Relaxed point defects in AgBC4N4 (P-43m)

Each is one defect in a periodic cell, named by the atoms that it adds and removes. Nearby atoms may have rearranged, and its site needn't be the most stable one. Unless it was free, the lattice is the bulk crystal's, which may come from another functional.

O in place of one N atom (Ag6B6C24N23O, charge +1), loosely relaxed in r2SCAN:
60
Lattice="5.7437 -5.7437 5.7437 5.7437 -5.7437 -5.7437 5.7437 11.4875 0" pbc="T T T"
N 10.053 4.312 -4.518
N 7.018 1.131 -4.296
O 7.312 -4.255 -4.25
C 9.443 3.689 -3.76
C 7.935 -3.608 -3.573
C 9.7 -1.773 -3.597
C 7.656 1.84 -3.643
B 14.287 2.912 -2.925
B 8.572 2.801 -2.785
B 8.855 -2.662 -2.619
C 7.653 -7.653 -2.003
C 9.528 7.686 -1.99
C 9.516 1.919 -1.88
C 7.668 3.734 -1.892
C 9.728 -3.637 -1.759
C 7.847 -1.826 -1.758
N 7.011 -6.947 -1.349
N 4.493 -4.425 -1.323
N 12.773 -1.302 -1.345
N 7.07 -1.221 -1.152
N 10.201 1.242 -1.24
N 4.407 1.281 -1.247
N 7 4.42 -1.245
N 10.354 -4.395 -1.15
Ag 5.738 5.795 -0.095
Ag 5.748 -5.697 0.01
Ag 11.497 -0.072 -0.023
Ag 5.704 0.045 0.046
Ag 11.547 -5.824 0.051
N 7.066 -4.421 1.242
N 12.836 1.176 1.223
N 6.963 7.159 1.165
N 10.226 -7.128 1.251
N 10.234 -1.347 1.259
N 4.411 -1.204 1.322
N 7.001 1.351 1.258
N 10.229 4.494 1.251
N 4.538 4.605 1.375
C 9.521 -7.767 1.908
C 7.722 -3.77 1.936
C 9.56 -1.985 1.949
C 13.481 1.862 1.894
C 7.707 2.007 1.895
C 9.556 3.817 1.904
C 7.622 7.801 1.865
C 3.743 -1.907 1.953
B 14.344 2.81 2.813
B 8.635 2.904 2.803
B 8.633 -2.873 2.865
C 9.534 1.968 3.703
C 13.387 3.711 3.687
C 7.72 3.801 3.728
C 9.408 7.68 3.71
C 9.519 -3.797 3.793
C 7.727 -1.961 3.783
N 12.639 4.333 4.311
N 10.022 6.924 4.332
N 10.182 1.285 4.374
N 7.067 -1.317 4.482
Ag 10.912 5.201 5.235

O in place of one N atom (Ag6B6C24N23O, charge -1), relaxed in r2SCAN:
60
Lattice="5.7437 -5.7437 5.7437 5.7437 -5.7437 -5.7437 5.7437 11.4875 0" pbc="T T T"
Ag 5.834 -5.592 -5.514
O 7.292 -4.153 -4.323
N 10.326 4.549 -4.261
C 9.448 -2.046 -3.864
C 7.845 1.921 -3.834
C 9.632 3.822 -3.687
C 7.509 -3.978 -3.128
B 8.684 2.854 -2.864
B 8.724 -2.765 -2.685
C 13.408 3.572 -1.992
C 7.701 3.74 -1.994
C 13.39 -1.978 -1.871
C 1.966 -1.787 -1.861
C 9.567 1.945 -1.916
C 9.415 7.773 -1.891
C 9.734 -3.589 -1.829
C 7.887 -1.756 -1.839
Ag 6.649 -4.884 -1.409
N 4.297 1.139 -1.399
N 6.99 4.407 -1.372
N 12.752 4.279 -1.344
N 10.086 7.071 -1.254
N 10.259 -10.176 -1.185
N 10.414 -4.3 -1.209
N 12.799 -1.28 -1.162
N 7.167 -1.083 -1.224
N 10.219 1.274 -1.237
N 1.388 -1.1 -1.132
Ag 11.543 -5.811 -0.015
Ag 5.604 -0.057 0
Ag 5.622 5.603 -0.019
Ag 11.497 0.024 0.109
N 7.151 -4.39 0.839
N 4.214 4.201 0.964
N 12.971 -4.531 1.234
N 4.361 -1.443 1.242
N 6.963 6.8 1.339
N 10.228 -7 1.356
N 10.224 -1.27 1.407
N 6.804 1.326 1.365
N 12.717 1.415 1.369
N 10.113 4.427 1.356
C 7.713 -3.805 1.667
C 3.723 -2.144 1.908
C 9.522 -7.623 2.029
C 9.511 -1.988 1.968
C 7.517 1.961 2.02
C 13.356 2.114 2.033
C 9.417 3.751 1.991
C 7.678 7.45 1.976
B 8.531 -2.97 2.74
B 8.557 -8.488 2.947
B 8.497 2.843 2.902
B 8.595 8.408 2.851
C 9.389 -3.93 3.667
C 7.57 -2.102 3.656
C 9.417 1.901 3.788
C 9.558 7.588 3.807
N 6.903 -1.441 4.332
N 10.121 1.249 4.436

O in place of one N atom (Ag6B6C24N23O, charge -2, atomic moments summing to 0.5 μB), loosely relaxed in r2SCAN:
60
Lattice="5.7437 -5.7437 5.7437 5.7437 -5.7437 -5.7437 5.7437 11.4875 0" pbc="T T T"
N 7.291 0.978 -4.409
N 10.102 4.337 -4.424
O 7.587 -3.909 -4.168
C 7.829 1.71 -3.689
C 9.503 3.692 -3.656
C 9.638 -1.823 -3.605
C 7.712 -3.791 -2.984
B 2.903 -2.852 -2.837
B 8.617 2.738 -2.772
B 8.979 -2.491 -2.388
C 13.304 3.647 -2.07
C 7.588 3.623 -1.961
C 3.771 -3.739 -1.864
C 13.575 -1.754 -1.833
C 9.554 1.931 -1.788
C 9.932 -3.381 -1.578
C 8.096 -1.551 -1.555
Ag 6.767 -4.793 -1.389
N 6.858 4.297 -1.37
N 12.696 4.353 -1.376
N 4.355 1.129 -1.342
N 4.462 -4.373 -1.179
N 12.83 -1.151 -1.169
N 10.242 1.329 -1.079
N 10.55 -4.182 -1.001
N 7.32 -0.928 -0.949
Ag 5.554 5.652 -0.136
Ag 11.597 -5.859 -0.044
Ag 11.457 -0.08 0.154
Ag 5.681 0.082 0.154
N 7.177 -4.525 0.902
N 4.313 4.333 1.132
N 10.078 4.508 1.128
N 6.883 6.946 1.123
N 10.268 -7.08 1.296
N 4.362 -1.323 1.267
N 10.177 -1.328 1.451
N 12.748 1.256 1.451
N 6.788 1.52 1.484
C 7.739 -3.926 1.722
C 7.545 7.645 1.766
C 3.651 -2.021 1.855
C 9.471 3.9 1.91
C 9.584 -7.736 1.959
C 9.482 -2.063 2.014
C 13.483 1.935 2.033
C 7.557 2.165 2.065
B 8.464 8.516 2.719
B 8.526 -3.064 2.783
B 8.612 3.044 2.916
C 9.387 7.599 3.605
C 9.419 -3.978 3.716
C 7.528 -2.203 3.66
C 9.541 2.073 3.743
C 7.745 -7.628 3.762
N 6.833 -1.534 4.298
N 10.13 1.233 4.294
N 10.04 6.9 4.27
N 12.725 4.495 4.372
Ag 10.622 4.88 5.007

O in place of one N atom (Ag6B6C24N23O, atomic moments summing to 0.7 μB), loosely relaxed in r2SCAN:
60
Lattice="5.7437 -5.7437 5.7437 5.7437 -5.7437 -5.7437 5.7437 11.4875 0" pbc="T T T"
N 7.244 1.127 -4.39
N 10.206 4.524 -4.232
O 7.204 -4.284 -4.107
C 9.356 -2.123 -3.778
C 7.829 1.868 -3.721
C 9.537 3.816 -3.606
C 7.507 -4.004 -2.993
B 8.628 2.834 -2.753
B 8.661 -2.823 -2.558
C 13.452 3.629 -2.206
C 3.763 -3.608 -2.043
C 7.612 3.68 -1.891
C 9.552 1.947 -1.827
C 9.727 -3.592 -1.702
C 7.865 -1.768 -1.712
N 12.838 4.386 -1.578
N 4.481 -4.288 -1.436
N 4.319 1.153 -1.354
N 6.872 4.315 -1.27
Ag 6.591 -4.976 -1.219
N 12.856 -1.244 -1.171
N 1.352 -1.135 -1.16
N 10.232 1.274 -1.179
N 10.506 -4.214 -1.11
N 7.231 -0.997 -1.122
Ag 16.951 -0.204 -0.076
Ag 11.672 -5.786 -0.002
Ag 5.497 5.546 -0.006
Ag 11.535 -0.004 0.092
Ag 5.627 0.052 0.089
N 7.282 -4.291 0.811
N 4.418 -1.573 1.051
N 4.146 4.152 1.084
N 10.132 -6.87 1.23
N 12.758 1.441 1.293
N 6.876 6.758 1.281
N 6.797 1.383 1.42
N 10.2 4.434 1.371
N 10.308 -1.211 1.483
C 7.827 -3.726 1.663
C 3.748 -2.247 1.713
C 9.457 -7.512 1.916
C 7.628 7.417 1.864
C 9.595 -1.928 2.047
C 7.556 2.013 2.027
C 13.378 2.155 1.956
C 9.498 3.757 2
B 8.586 8.373 2.681
B 8.605 -2.919 2.782
B 8.557 -8.417 2.851
B 8.559 2.868 2.908
C 9.442 -3.896 3.704
C 7.61 -2.08 3.682
C 9.514 7.554 3.671
C 7.698 -7.521 3.832
C 9.446 1.899 3.793
C 7.724 3.816 3.866
N 6.914 -1.446 4.356
N 10.18 7.001 4.439
N 10.085 1.205 4.464

O in place of one N atom (Ag6B6C24N23O, charge -3), loosely relaxed in r2SCAN:
60
Lattice="5.7437 -5.7437 5.7437 5.7437 -5.7437 -5.7437 5.7437 11.4875 0" pbc="T T T"
N 9.946 4.267 -4.851
C 7.178 -4.001 -4.007
C 9.392 3.728 -3.99
C 7.604 1.969 -3.693
C 9.692 -1.715 -3.621
B 8.591 2.909 -2.891
B 8.762 -8.644 -2.748
B 9.171 -2.211 -2.279
C 3.877 -3.645 -2.091
C 7.755 -7.694 -1.992
C 9.583 2.036 -2.028
C 7.811 3.906 -1.95
C 9.655 -3.589 -1.839
C 2.066 -1.882 -1.767
C 7.793 -1.764 -1.825
C 9.675 -9.393 -1.701
C 13.186 -2.398 -1.658
N 10.075 -4.637 -1.514
N 4.522 -4.4 -1.499
N 6.731 -1.432 -1.456
N 10.277 1.337 -1.413
N 12.743 4.471 -1.439
N 12.758 -1.36 -1.31
N 4.391 1.225 -1.3
N 7.234 4.615 -1.241
N 10.339 -9.983 -0.954
N 1.419 -1.336 -0.972
Ag 10.547 -0.937 -0.957
Ag 12.248 -4.993 -0.831
Ag 11.441 5.744 -0.18
Ag 5.793 0.009 -0.04
Ag 5.818 5.771 0.149
O 2.08 1.171 0.996
N 7.095 -4.42 1.068
N 4.391 4.402 1.102
N 7.15 1.132 1.222
N 12.84 1.583 1.217
N 10.073 -6.623 1.346
N 4.515 -1.39 1.27
N 10.126 -1.267 1.316
N 12.676 -4.454 1.389
N 10.294 4.73 1.361
N 7.239 6.884 1.485
C 7.734 -3.817 1.821
C 13.472 2.235 1.938
C 9.496 -7.375 2.014
C 3.9 -2.032 2.01
C 9.487 -1.953 2.001
C 7.905 7.566 2.14
C 7.53 1.508 2.264
C 10.224 4.607 2.521
B 8.58 -2.945 2.837
B 8.662 -8.394 2.884
B 7.967 1.985 3.642
C 9.48 -3.875 3.742
C 7.602 -2.135 3.777
C 9.356 1.609 4.127
N 6.906 -1.509 4.464
N 10.431 1.362 4.528
Ag 10.388 4.645 4.572

O in place of one N atom (Ag6B6C24N23O, charge +1), loosely relaxed in HSE06:
60
Lattice="5.7437 -5.7437 5.7437 5.7437 -5.7437 -5.7437 5.7437 11.4875 0" pbc="T T T"
O 7.193 -4.398 -4.375
N 10.159 4.421 -4.389
N 7.076 1.199 -4.312
C 7.825 -3.752 -3.718
C 9.576 -1.887 -3.723
C 7.728 1.905 -3.679
C 9.511 3.763 -3.701
B 8.571 -8.571 -2.87
B 2.888 -2.875 -2.881
B 8.734 -2.792 -2.764
B 8.622 2.843 -2.775
C 7.676 -7.629 -1.979
C 3.83 -3.745 -1.965
C 15.214 2.002 -1.951
C 9.621 -3.751 -1.901
C 7.724 -1.969 -1.896
C 9.557 1.947 -1.877
C 7.695 3.746 -1.876
N 7.041 -6.899 -1.356
N 12.764 -1.314 -1.352
N 10.269 -4.461 -1.267
N 4.544 -4.373 -1.317
N 6.976 -1.359 -1.271
N 4.356 1.24 -1.287
N 15.871 1.321 -1.295
N 10.234 1.279 -1.228
N 7.018 4.41 -1.223
Ag 5.77 5.84 -0.073
Ag 5.719 0.005 -0.018
Ag 11.555 -0.03 0.02
Ag 11.449 5.75 0.041
Ag 11.584 -5.754 0.051
N 10.23 -7.115 1.24
N 7.048 -4.405 1.231
N 6.982 1.329 1.229
N 10.243 -1.348 1.266
N 4.395 -1.2 1.345
N 12.855 1.223 1.312
N 4.446 4.522 1.309
N 10.203 4.451 1.275
N 6.981 7.137 1.264
C 9.537 -7.733 1.92
C 7.712 -3.755 1.907
C 9.565 -1.984 1.943
C 7.673 1.977 1.882
C 9.526 3.775 1.912
C 3.746 -1.908 1.979
C 13.48 1.921 1.98
C 7.653 7.767 1.953
B 8.626 -2.874 2.839
B 8.593 2.868 2.801
C 9.481 1.936 3.712
C 7.686 3.777 3.717
C 7.719 -7.696 3.76
C 9.49 -3.819 3.761
C 7.719 -1.969 3.761
N 7.045 -7.027 4.412
N 10.122 1.259 4.386
N 7.064 -1.336 4.465
Ag 11.063 5.347 5.376

O in place of one N atom (Ag6B6C24N23O, atomic moments summing to 0.7 μB), loosely relaxed in HSE06:
60
Lattice="5.7437 -5.7437 5.7437 5.7437 -5.7437 -5.7437 5.7437 11.4875 0" pbc="T T T"
N 7.257 1.141 -4.396
N 10.2 4.517 -4.224
O 7.206 -4.277 -4.121
C 9.342 -2.133 -3.784
C 7.837 1.872 -3.722
C 9.537 3.809 -3.606
C 7.524 -3.984 -3.021
B 8.635 2.831 -2.757
B 8.652 -2.834 -2.561
C 13.459 3.613 -2.204
C 3.745 -3.603 -2.041
C 7.626 3.673 -1.892
C 9.555 1.949 -1.833
C 9.727 -3.591 -1.708
C 7.868 -1.777 -1.709
N 12.848 4.37 -1.589
N 4.461 -4.282 -1.447
N 4.304 1.152 -1.354
N 6.884 4.299 -1.273
N 12.866 -1.249 -1.188
N 1.354 -1.134 -1.172
N 10.229 1.277 -1.186
Ag 6.527 -5.036 -1.129
N 10.503 -4.206 -1.121
N 7.237 -1.013 -1.122
Ag 16.964 -0.182 -0.069
Ag 11.67 -5.798 -0.002
Ag 5.489 5.538 -0.009
Ag 11.552 0.003 0.101
Ag 5.624 0.064 0.089
N 7.284 -4.288 0.83
N 4.417 -1.57 1.074
N 4.13 4.144 1.086
N 10.128 -6.876 1.242
N 12.754 1.455 1.304
N 6.885 6.755 1.296
N 6.812 1.398 1.421
N 10.209 4.447 1.352
N 10.301 -1.23 1.486
C 7.821 -3.73 1.682
C 3.755 -2.249 1.727
C 9.452 -7.51 1.925
C 7.635 7.414 1.87
C 9.591 -1.939 2.049
C 7.566 2.028 2.022
C 13.374 2.166 1.962
C 9.509 3.774 1.979
B 8.593 8.366 2.682
B 8.604 -2.922 2.788
B 8.551 -8.41 2.853
B 8.571 2.886 2.888
C 9.432 -3.899 3.707
C 7.609 -2.086 3.681
C 9.515 7.558 3.672
C 7.699 -7.516 3.827
C 9.447 1.917 3.778
C 7.73 3.819 3.85
N 6.916 -1.457 4.351
N 10.079 1.224 4.447
N 10.179 7.011 4.436

O in place of one N atom (Ag6B6C24N23O, charge -1), loosely relaxed in HSE06:
60
Lattice="5.7437 -5.7437 5.7437 5.7437 -5.7437 -5.7437 5.7437 11.4875 0" pbc="T T T"
Ag 5.873 -5.545 -5.488
O 7.321 -4.117 -4.328
N 10.326 4.548 -4.256
C 9.444 -2.045 -3.865
C 7.851 1.926 -3.831
C 9.633 3.824 -3.688
C 7.53 -3.954 -3.133
B 8.689 2.856 -2.867
B 8.713 -2.774 -2.699
C 13.406 3.546 -1.988
C 7.706 3.735 -2
C 13.398 -1.977 -1.878
C 1.958 -1.783 -1.866
C 9.566 1.948 -1.921
C 9.395 7.777 -1.886
C 9.726 -3.585 -1.833
C 7.891 -1.762 -1.84
Ag 6.638 -4.903 -1.401
N 4.29 1.143 -1.405
N 6.997 4.395 -1.379
N 12.75 4.245 -1.345
N 10.056 7.073 -1.253
N 10.26 -10.18 -1.194
N 10.405 -4.289 -1.217
N 12.807 -1.285 -1.172
N 7.177 -1.089 -1.228
N 10.212 1.278 -1.244
N 1.383 -1.096 -1.142
Ag 11.538 -5.805 -0.019
Ag 5.612 -0.052 0.001
Ag 5.623 5.605 -0.032
Ag 11.501 0.024 0.116
N 7.15 -4.392 0.854
N 4.211 4.203 0.972
N 12.98 -4.52 1.237
N 4.35 -1.46 1.251
N 6.971 6.793 1.348
N 10.217 -7.009 1.367
N 10.211 -1.282 1.419
N 6.822 1.334 1.367
N 12.716 1.429 1.375
N 10.111 4.426 1.355
C 7.709 -3.809 1.678
C 3.717 -2.158 1.913
C 9.512 -7.628 2.036
C 9.502 -1.996 1.978
C 7.531 1.967 2.018
C 13.354 2.123 2.035
C 9.42 3.753 1.99
C 7.685 7.442 1.978
B 8.524 -2.977 2.744
B 8.505 2.849 2.898
B 8.595 8.394 2.853
B 8.547 -8.485 2.951
C 9.388 -3.927 3.664
C 7.564 -2.109 3.651
C 9.424 1.913 3.781
C 9.561 7.579 3.803
N 6.899 -1.452 4.323
N 10.123 1.263 4.427

O in place of one N atom (Ag6B6C24N23O, charge -2, atomic moments summing to 0.6 μB), loosely relaxed in HSE06:
60
Lattice="5.7437 -5.7437 5.7437 5.7437 -5.7437 -5.7437 5.7437 11.4875 0" pbc="T T T"
N 7.285 1.02 -4.303
N 10.208 4.329 -4.287
O 7.56 -3.879 -4.135
C 7.896 1.711 -3.613
C 9.604 3.643 -3.583
C 9.563 -1.787 -3.532
C 7.676 -3.729 -2.946
B 8.73 2.684 -2.685
B 8.879 -2.518 -2.359
C 13.262 3.68 -2.135
C 3.629 -3.616 -1.843
C 7.721 3.548 -1.837
C 9.652 1.827 -1.74
C 9.846 -3.417 -1.555
C 8.027 -1.562 -1.488
N 12.628 4.374 -1.465
N 4.347 1.196 -1.355
Ag 6.654 -4.751 -1.336
N 13.003 -1.433 -1.345
N 6.96 4.192 -1.263
N 4.343 -4.21 -1.156
N 10.319 1.169 -1.072
N 10.46 -4.211 -0.98
N 7.284 -0.927 -0.868
Ag 5.561 5.558 -0.109
Ag 11.588 -5.831 0.037
Ag 11.739 -0.324 -0.032
Ag 5.673 0.202 0.201
N 10.085 4.34 0.891
N 7.151 -4.432 0.974
N 6.932 6.949 1.102
N 4.282 -1.242 1.235
N 12.828 1.196 1.345
N 4.245 4.444 1.252
N 10.142 -6.985 1.372
N 10.304 -1.374 1.395
N 6.64 1.66 1.589
C 9.542 3.703 1.688
C 7.728 -3.82 1.764
C 3.607 -1.965 1.823
C 7.592 7.614 1.772
C 9.429 -7.624 2.012
C 9.56 -2.024 1.986
C 13.429 1.947 1.979
C 7.533 2.181 2.109
B 8.461 8.553 2.696
B 8.564 -2.956 2.784
B 8.751 2.914 2.794
B 14.226 2.955 2.897
C 9.654 1.821 3.481
C 9.409 7.71 3.629
C 9.427 -3.894 3.715
C 7.614 -2.074 3.686
C 13.191 3.837 3.704
C 8.351 3.978 4.004
N 10.297 1.076 4.085
N 12.402 4.428 4.304
N 10.099 7.118 4.34
N 6.942 -1.428 4.36
Ag 10.203 4.81 4.902

O in place of one N atom (Ag6B6C24N23O, charge -3), relaxed in HSE06:
60
Lattice="5.7437 -5.7437 5.7437 5.7437 -5.7437 -5.7437 5.7437 11.4875 0" pbc="T T T"
N 9.971 4.289 -4.811
C 7.061 -4.086 -4.107
C 9.42 3.747 -3.958
C 7.617 1.989 -3.663
C 9.665 -1.751 -3.622
B 8.613 2.924 -2.872
B 8.776 -8.641 -2.737
B 9.159 -2.247 -2.277
C 3.874 -3.654 -2.153
C 7.768 -7.682 -1.998
C 9.604 2.051 -2.015
C 9.628 -3.633 -1.855
C 7.818 3.911 -1.938
C 2.086 -1.885 -1.792
C 7.777 -1.805 -1.838
C 9.682 -9.373 -1.678
N 4.516 -4.413 -1.575
C 13.191 -2.377 -1.649
N 7.005 -7.001 -1.473
N 10.033 -4.685 -1.544
N 6.719 -1.47 -1.479
N 10.306 1.371 -1.403
N 12.778 -1.342 -1.295
N 4.407 1.224 -1.312
N 7.242 4.622 -1.242
N 1.468 -1.346 -0.979
Ag 10.537 -0.952 -0.965
N 10.348 -9.921 -0.911
Ag 12.227 -4.996 -0.845
Ag 11.42 5.755 -0.194
Ag 5.855 0.019 -0.048
Ag 5.799 5.747 0.163
O 1.995 1.108 0.915
N 7.088 -4.419 1.103
N 4.342 4.368 1.1
N 7.199 1.193 1.203
N 12.816 1.596 1.199
N 10.057 -6.622 1.313
N 4.547 -1.414 1.288
N 12.673 -4.425 1.44
N 10.146 -1.273 1.365
N 10.293 4.75 1.386
N 7.238 6.888 1.525
C 7.729 -3.816 1.845
C 13.458 2.247 1.905
C 9.484 -7.375 1.974
C 3.923 -2.047 2.02
C 9.492 -1.961 2.021
C 7.914 7.568 2.162
C 7.55 1.551 2.255
C 10.252 4.65 2.543
B 8.657 -8.393 2.843
B 8.582 -2.947 2.853
B 7.959 2.006 3.647
C 9.492 -3.874 3.744
C 7.606 -2.147 3.796
C 9.341 1.621 4.141
N 6.899 -1.551 4.487
N 10.403 1.367 4.551
Ag 10.424 4.678 4.605

Pd in place of one Ag atom (Ag5B6C24N24Pd, charge -1), loosely relaxed in r2SCAN:
60
Lattice="5.7437 -5.7437 5.7437 5.7437 -5.7437 -5.7437 5.7437 11.4875 0" pbc="T T T"
N 9.974 4.215 -4.822
N 7.207 -4.23 -4.313
C 9.433 3.648 -3.957
C 7.647 1.834 -3.711
C 7.865 -3.569 -3.623
C 9.724 -1.784 -3.614
B 8.602 2.821 -2.921
B 8.791 -2.678 -2.701
C 7.703 -7.692 -1.974
C 9.534 1.952 -1.98
C 7.713 3.768 -2.013
C 9.496 7.665 -1.967
C 9.696 -3.601 -1.789
C 7.903 -1.748 -1.778
N 7.056 4.455 -1.355
N 7.058 -7.031 -1.276
N 12.703 -1.305 -1.268
N 10.192 1.29 -1.297
N 10.179 7.044 -1.27
N 10.324 -4.339 -1.157
N 4.481 1.311 -1.237
N 7.201 -1.101 -1.126
Ag 5.811 5.764 -0.099
Ag 11.456 -5.848 0.031
Ag 5.762 -5.729 -0.024
Ag 11.391 -0.043 -0.004
Ag 5.761 0.099 0.119
N 7.022 7.154 1.141
N 10.127 -7.073 1.275
N 7.062 -4.471 1.278
N 10.132 -1.312 1.311
N 12.77 1.156 1.262
N 10.204 4.489 1.255
N 12.727 -4.61 1.394
N 4.54 -1.247 1.366
N 7.054 1.416 1.368
N 4.627 4.569 1.389
C 7.658 7.832 1.829
C 9.474 -7.771 1.926
C 13.471 1.811 1.907
C 7.713 -3.829 1.984
C 9.495 -1.99 1.998
C 3.824 -1.917 1.979
C 7.747 2.073 2.021
C 9.581 3.874 2.01
B 2.85 -2.847 2.816
B 14.31 2.785 2.829
B 8.597 -2.912 2.918
B 8.677 2.977 2.939
C 13.291 3.635 3.664
C 9.405 7.59 3.651
C 9.535 -3.798 3.83
C 7.675 -2.001 3.82
C 9.57 2.014 3.811
C 7.74 3.854 3.854
N 12.438 4.219 4.207
N 9.959 6.721 4.198
N 10.185 1.238 4.409
N 7.001 -1.326 4.473
Pd 10.805 5.091 5.048

Pd in place of one Ag atom (Ag5B6C24N24Pd, atomic moments summing to 1 μB), loosely relaxed in r2SCAN:
60
Lattice="5.7437 -5.7437 5.7437 5.7437 -5.7437 -5.7437 5.7437 11.4875 0" pbc="T T T"
N 10.249 4.084 -4.644
N 7.063 -4.322 -4.357
C 9.617 3.502 -3.868
C 9.692 -1.907 -3.759
C 7.781 -3.67 -3.72
C 7.718 1.776 -3.704
B 8.691 2.701 -2.864
B 8.748 -2.778 -2.828
B 8.422 8.682 -2.719
C 7.763 -7.677 -2.03
C 7.825 3.714 -2.006
C 9.622 -3.716 -1.894
C 7.865 -1.823 -1.921
C 9.575 1.813 -1.904
C 9.364 7.806 -1.793
N 7.075 -7.027 -1.365
N 7.18 4.433 -1.369
N 7.191 -1.147 -1.269
N 4.433 1.314 -1.315
N 10.237 -4.419 -1.21
N 12.884 -1.306 -1.207
N 10.248 1.174 -1.214
N 10.084 7.125 -1.196
Pd 16.443 -0.34 -0.355
Ag 5.76 -5.726 -0.128
Ag 5.811 0.106 -0.064
Ag 5.853 5.704 -0.11
Ag 11.374 -5.852 0.097
Ag 11.531 -0.113 0.093
N 7.077 7.151 1.128
N 7.011 -4.448 1.243
N 4.503 -1.181 1.214
N 10.23 4.465 1.234
N 7.033 1.4 1.283
N 4.622 4.471 1.291
N 9.995 -6.976 1.426
N 12.759 -4.636 1.409
N 10.162 -1.303 1.356
N 12.788 1.235 1.374
C 7.737 7.811 1.812
C 7.648 -3.784 1.944
C 3.823 -1.853 1.863
C 9.58 3.817 1.938
C 9.455 -1.946 2.007
C 7.723 2.037 1.957
C 9.319 -7.609 2.119
C 13.362 1.955 2.074
B 2.928 -2.804 2.751
B 8.528 -2.873 2.894
B 8.681 2.905 2.869
C 3.855 -3.797 3.566
C 9.593 1.939 3.73
C 9.464 -3.781 3.789
C 7.589 -1.996 3.818
C 7.804 3.803 3.833
C 13.12 3.796 3.857
N 10.245 6.903 4.117
N 10.258 1.23 4.358
N 12.302 4.4 4.41
N 6.897 -1.37 4.501

Pd in place of one Ag atom (Ag5B6C24N24Pd, charge +1), relaxed in r2SCAN:
60
Lattice="5.7437 -5.7437 5.7437 5.7437 -5.7437 -5.7437 5.7437 11.4875 0" pbc="T T T"
N 7.128 -5.264 -4.392
N 10.146 5.318 -4.387
C 7.977 2.408 -3.954
C 9.31 -2.385 -3.935
C 7.706 -4.464 -3.781
C 9.574 4.504 -3.789
B 8.773 3.371 -2.965
B 8.509 -3.341 -2.944
C 7.517 -2.448 -2.069
C 9.762 2.483 -2.081
C 9.538 -4.074 -1.983
C 7.733 4.097 -2.011
C 3.674 -3.44 -1.803
C 13.548 3.459 -1.809
N 6.876 -1.744 -1.407
N 4.478 1.138 -1.371
N 10.388 1.773 -1.411
N 10.301 -4.585 -1.277
N 12.762 -1.131 -1.345
N 6.963 4.603 -1.31
N 4.321 -4.221 -1.238
N 12.895 4.237 -1.247
Ag 11.473 5.743 -0.083
Ag 5.739 -0.289 -0.011
Ag 11.493 0.304 0
Ag 11.849 -5.599 0.093
Ag 5.419 5.603 0.063
N 7.128 -4.429 1.201
N 13.105 -4.092 1.162
N 4.182 4.1 1.164
N 10.083 4.429 1.202
N 10.273 -1.161 1.279
N 6.936 1.167 1.293
N 10.406 -6.864 1.403
N 4.478 -1.689 1.396
N 12.745 1.713 1.405
N 6.851 6.873 1.387
C 7.816 -3.766 1.859
C 9.651 -1.899 1.921
C 7.562 1.902 1.936
C 9.4 3.767 1.866
C 9.63 -7.406 2.073
C 3.859 -2.388 2.084
C 13.369 2.414 2.087
C 7.611 7.422 2.069
B 8.752 -2.878 2.803
B 8.467 2.88 2.815
B 8.595 -8.187 2.995
B 8.638 8.21 2.994
C 9.637 -3.866 3.696
C 7.594 3.869 3.718
C 7.746 -7.082 3.816
C 7.847 -1.997 3.778
C 9.379 1.992 3.777
C 9.503 7.124 3.821
N 7.13 -6.273 4.373
N 10.134 6.328 4.381
N 7.206 -1.36 4.504
N 10.031 1.349 4.489
Pd 5.764 -5.718 5.722

Cd in place of one Ag atom (Ag5B6C24CdN24, charge -1), loosely relaxed in r2SCAN:
60
Lattice="5.7437 -5.7437 5.7437 5.7437 -5.7437 -5.7437 5.7437 11.4875 0" pbc="T T T"
N 10.162 4.444 -4.457
N 6.916 -4.564 -3.834
C 9.501 3.783 -3.77
C 9.461 -2.002 -3.698
C 7.711 1.92 -3.703
C 7.648 -3.828 -3.308
B 8.611 2.888 -2.832
B 8.65 -2.833 -2.616
C 14.975 1.892 -2.084
C 13.302 3.803 -2.05
C 9.554 7.574 -2.016
C 9.534 1.993 -1.914
C 7.686 3.79 -1.919
C 9.659 -3.674 -1.735
C 7.814 -1.838 -1.716
N 12.718 -1.324 -1.371
N 15.503 1.131 -1.382
N 4.716 1.456 -1.423
N 12.671 4.411 -1.296
N 10.167 6.949 -1.261
N 10.193 1.319 -1.244
N 7.011 4.444 -1.244
N 10.362 -4.332 -1.093
N 7.166 -1.138 -1.06
Ag 11.47 -0.041 -0.103
Ag 5.823 -5.684 0.045
Ag 5.597 5.644 0.012
Ag 11.579 -5.874 0.052
Ag 5.615 0.091 0.068
N 7.171 -4.315 1.091
N 6.88 7.092 1.132
N 10.233 -7.154 1.227
N 10.24 -1.311 1.247
N 12.835 1.142 1.168
N 4.385 -1.232 1.285
N 7.031 1.409 1.256
N 4.343 4.387 1.317
N 12.807 -4.545 1.409
N 10.304 4.525 1.363
C 13.535 1.792 1.816
C 7.535 7.792 1.78
C 9.56 -7.818 1.895
C 7.737 -3.748 1.931
C 9.563 -1.956 1.927
C 3.688 -1.918 1.903
C 7.742 2.05 1.905
C 9.617 3.846 2
B 8.449 8.652 2.743
B 14.398 2.705 2.769
B 8.639 -2.852 2.872
B 8.67 2.913 2.854
C 7.762 -1.862 3.743
C 13.389 3.512 3.67
C 7.719 3.795 3.748
C 9.6 -3.733 3.77
C 9.523 1.933 3.752
N 7.211 -0.996 4.286
N 10.135 1.185 4.387
N 12.629 4.049 4.367
Cd 6.721 -4.74 4.872
